Relaxed surfaces of LaNi2GeSb (P4/nmm)

Miller indices refer to the conventional cell with roughly a = 4.3 Å, c = 10.0 Å. A slab's termination, or an adsorbate's site, needn't be the most stable one. Unless it was free, the lattice is the bulk crystal's, which may come from another functional.

A (101) slab (4 Ge, 4 La, 8 Ni and 4 Sb atoms), relaxed in RPBE:
20
Lattice="4.3773 0 0 0 11.0259 0 0 0 23.589" pbc="T T F"
La 1.094 2.387 8.06
Ge 3.283 4.493 8.81
Sb 3.283 0.114 8.863
Ni 1.094 9.952 9.248
Ni 1.094 5.27 9.505
Ni 3.283 2.37 10.264
Sb 1.094 7.696 10.409
Ni 3.283 9.037 10.471
Ge 1.094 3.366 10.924
La 1.094 0.179 11.68
La 3.283 5.633 11.909
Ge 3.283 2.447 12.665
Ni 1.094 7.802 13.118
Sb 3.283 9.142 13.18
Ni 1.094 3.443 13.325
Ni 3.283 0.543 14.084
Ni 3.283 6.887 14.341
Sb 1.094 5.698 14.726
Ge 1.094 1.319 14.779
La 3.283 3.426 15.529

A (101) slab with H added as an adsorbate (8 Ge, 1 H, 8 La, 16 Ni and 8 Sb atoms), relaxed in RPBE with the first 22 atoms held:
41
Lattice="8.7546 0 0 0 11.0259 0 0 0 23.589" pbc="T T F"
La 1.094 2.387 6.81
La 5.472 2.387 6.81
Sb 3.283 0.114 7.613
Sb 7.66 0.114 7.613
Ge 3.283 4.493 7.56
Ge 7.66 4.493 7.56
Ni 1.094 9.952 7.998
Ni 5.472 9.952 7.998
Ni 1.094 5.27 8.255
Ni 5.472 5.27 8.255
Ni 3.283 2.37 9.014
Ni 7.66 2.37 9.014
Sb 1.094 7.696 9.159
Sb 5.472 7.696 9.159
Ni 3.283 9.037 9.221
Ni 7.66 9.037 9.221
Ge 1.094 3.366 9.674
Ge 5.472 3.366 9.674
La 1.094 0.179 10.43
La 5.472 0.179 10.43
La 3.283 5.633 10.659
La 7.66 5.633 10.659
Ge 3.289 2.458 11.44
Ge 7.655 2.458 11.44
Ni 1.094 7.839 11.842
Ni 5.472 7.792 11.889
Sb 3.289 9.146 11.942
Sb 7.654 9.146 11.942
Ni 1.094 3.447 12.072
Ni 5.472 3.44 12.065
Ni 3.309 0.55 12.848
Ni 7.634 0.55 12.848
Ni 3.313 6.889 13.112
Ni 7.63 6.889 13.112
Ge 1.094 1.284 13.427
Sb 1.094 5.748 13.366
Ge 5.472 1.386 13.522
Sb 5.472 5.642 13.474
La 3.111 3.44 14.417
La 7.832 3.44 14.417
H 1.094 3.464 15.622

A (101) slab with H added as an adsorbate (8 Ge, 1 H, 8 La, 16 Ni and 8 Sb atoms), relaxed in RPBE with the first 22 atoms held:
41
Lattice="8.7546 0 0 0 11.0259 0 0 0 23.589" pbc="T T F"
La 1.094 2.387 6.81
La 5.472 2.387 6.81
Sb 3.283 0.114 7.613
Sb 7.66 0.114 7.613
Ge 3.283 4.493 7.56
Ge 7.66 4.493 7.56
Ni 1.094 9.952 7.998
Ni 5.472 9.952 7.998
Ni 1.094 5.27 8.255
Ni 5.472 5.27 8.255
Ni 3.283 2.37 9.014
Ni 7.66 2.37 9.014
Sb 1.094 7.696 9.159
Sb 5.472 7.696 9.159
Ni 3.283 9.037 9.221
Ni 7.66 9.037 9.221
Ge 1.094 3.366 9.674
Ge 5.472 3.366 9.674
La 1.094 0.179 10.43
La 5.472 0.179 10.43
La 3.283 5.633 10.659
La 7.66 5.633 10.659
Ge 3.309 2.451 11.411
Ge 7.634 2.451 11.411
Ni 1.094 7.811 11.875
Ni 5.472 7.819 11.89
Sb 3.283 9.153 11.942
Sb 7.66 9.153 11.942
Ni 1.094 3.376 12.073
Ni 5.472 3.459 12.07
Ni 3.296 0.563 12.869
Ni 7.648 0.563 12.869
Ni 3.281 6.878 13.08
Ni 7.662 6.878 13.08
Ge 1.094 1.225 13.542
Ge 5.472 1.351 13.497
Sb 1.094 5.686 13.473
Sb 5.472 5.699 13.484
La 3.237 3.441 14.298
La 7.706 3.441 14.298
H 1.094 2.276 14.978

A (101) slab with H added as an adsorbate (8 Ge, 1 H, 8 La, 16 Ni and 8 Sb atoms), relaxed in RPBE with the first 22 atoms held:
41
Lattice="8.7546 0 0 0 11.0259 0 0 0 23.589" pbc="T T F"
La 1.094 2.387 6.81
La 5.472 2.387 6.81
Sb 3.283 0.114 7.613
Sb 7.66 0.114 7.613
Ge 3.283 4.493 7.56
Ge 7.66 4.493 7.56
Ni 1.094 9.952 7.998
Ni 5.472 9.952 7.998
Ni 1.094 5.27 8.255
Ni 5.472 5.27 8.255
Ni 3.283 2.37 9.014
Ni 7.66 2.37 9.014
Sb 1.094 7.696 9.159
Sb 5.472 7.696 9.159
Ni 3.283 9.037 9.221
Ni 7.66 9.037 9.221
Ge 1.094 3.366 9.674
Ge 5.472 3.366 9.674
La 1.094 0.179 10.43
La 5.472 0.179 10.43
La 3.283 5.633 10.659
La 7.66 5.633 10.659
Ge 3.305 2.44 11.407
Ge 7.633 2.454 11.416
Ni 1.106 7.803 11.876
Ni 5.458 7.827 11.884
Sb 7.668 9.12 11.92
Sb 3.275 9.171 11.943
Ni 1.121 3.394 12.096
Ni 5.457 3.488 12.066
Ni 7.63 0.497 12.801
Ni 3.28 0.572 12.903
Ni 3.277 6.904 13.085
Ni 7.663 6.863 13.074
Ge 0.993 1.325 13.536
Ge 5.512 1.349 13.491
Sb 1.104 5.694 13.475
Sb 5.459 5.725 13.493
H 2.692 0.955 14.334
La 3.3 3.415 14.276
La 7.651 3.469 14.275

A (101) slab with H added as an adsorbate (8 Ge, 1 H, 8 La, 16 Ni and 8 Sb atoms), relaxed in RPBE with the first 22 atoms held:
41
Lattice="8.7546 0 0 0 11.0259 0 0 0 23.589" pbc="T T F"
La 1.094 2.387 6.81
La 5.472 2.387 6.81
Sb 3.283 0.114 7.613
Sb 7.66 0.114 7.613
Ge 3.283 4.493 7.56
Ge 7.66 4.493 7.56
Ni 1.094 9.952 7.998
Ni 5.472 9.952 7.998
Ni 1.094 5.27 8.255
Ni 5.472 5.27 8.255
Ni 3.283 2.37 9.014
Ni 7.66 2.37 9.014
Sb 1.094 7.696 9.159
Sb 5.472 7.696 9.159
Ni 3.283 9.037 9.221
Ni 7.66 9.037 9.221
Ge 1.094 3.366 9.674
Ge 5.472 3.366 9.674
La 1.094 0.179 10.43
La 5.472 0.179 10.43
La 3.283 5.633 10.659
La 7.66 5.633 10.659
Ge 3.283 2.455 11.412
Ge 7.66 2.455 11.412
Ni 5.472 7.709 11.848
Ni 1.094 7.913 11.909
Sb 3.351 9.139 11.943
Sb 7.592 9.139 11.943
Ni 1.094 3.447 12.073
Ni 5.472 3.439 12.076
H 1.094 9.401 12.303
Ni 3.308 0.556 12.827
Ni 7.635 0.556 12.827
Ni 3.306 6.873 13.09
Ni 7.638 6.873 13.09
Sb 1.094 5.718 13.43
Ge 1.094 1.302 13.499
Ge 5.472 1.321 13.542
Sb 5.472 5.669 13.518
La 3.267 3.421 14.278
La 7.676 3.421 14.278

A (101) slab with S added as an adsorbate (8 Ge, 8 La, 16 Ni, 1 S and 8 Sb atoms), relaxed in RPBE with the first 22 atoms held:
41
Lattice="8.7546 0 0 0 11.0259 0 0 0 23.589" pbc="T T F"
La 1.094 2.387 6.81
La 5.472 2.387 6.81
Sb 3.283 0.114 7.613
Sb 7.66 0.114 7.613
Ge 3.283 4.493 7.56
Ge 7.66 4.493 7.56
Ni 1.094 9.952 7.998
Ni 5.472 9.952 7.998
Ni 1.094 5.27 8.255
Ni 5.472 5.27 8.255
Ni 3.283 2.37 9.014
Ni 7.66 2.37 9.014
Sb 1.094 7.696 9.159
Sb 5.472 7.696 9.159
Ni 3.283 9.037 9.221
Ni 7.66 9.037 9.221
Ge 1.094 3.366 9.674
Ge 5.472 3.366 9.674
La 1.094 0.179 10.43
La 5.472 0.179 10.43
La 3.283 5.633 10.659
La 7.66 5.633 10.659
Ge 3.3 2.46 11.426
Ge 7.643 2.46 11.427
Ni 1.094 7.808 11.859
Ni 5.472 7.808 11.885
Sb 3.285 9.143 11.927
Sb 7.659 9.143 11.927
Ni 1.094 3.364 12.094
Ni 5.471 3.466 12.058
Ni 3.309 0.552 12.837
Ni 7.635 0.552 12.837
Ni 3.289 6.887 13.092
Ni 7.655 6.886 13.092
Sb 1.094 5.696 13.407
Ge 5.472 1.381 13.453
Sb 5.472 5.686 13.467
Ge 1.094 1.146 13.555
La 3.198 3.422 14.396
La 7.746 3.422 14.396
S 1.094 2.093 15.758
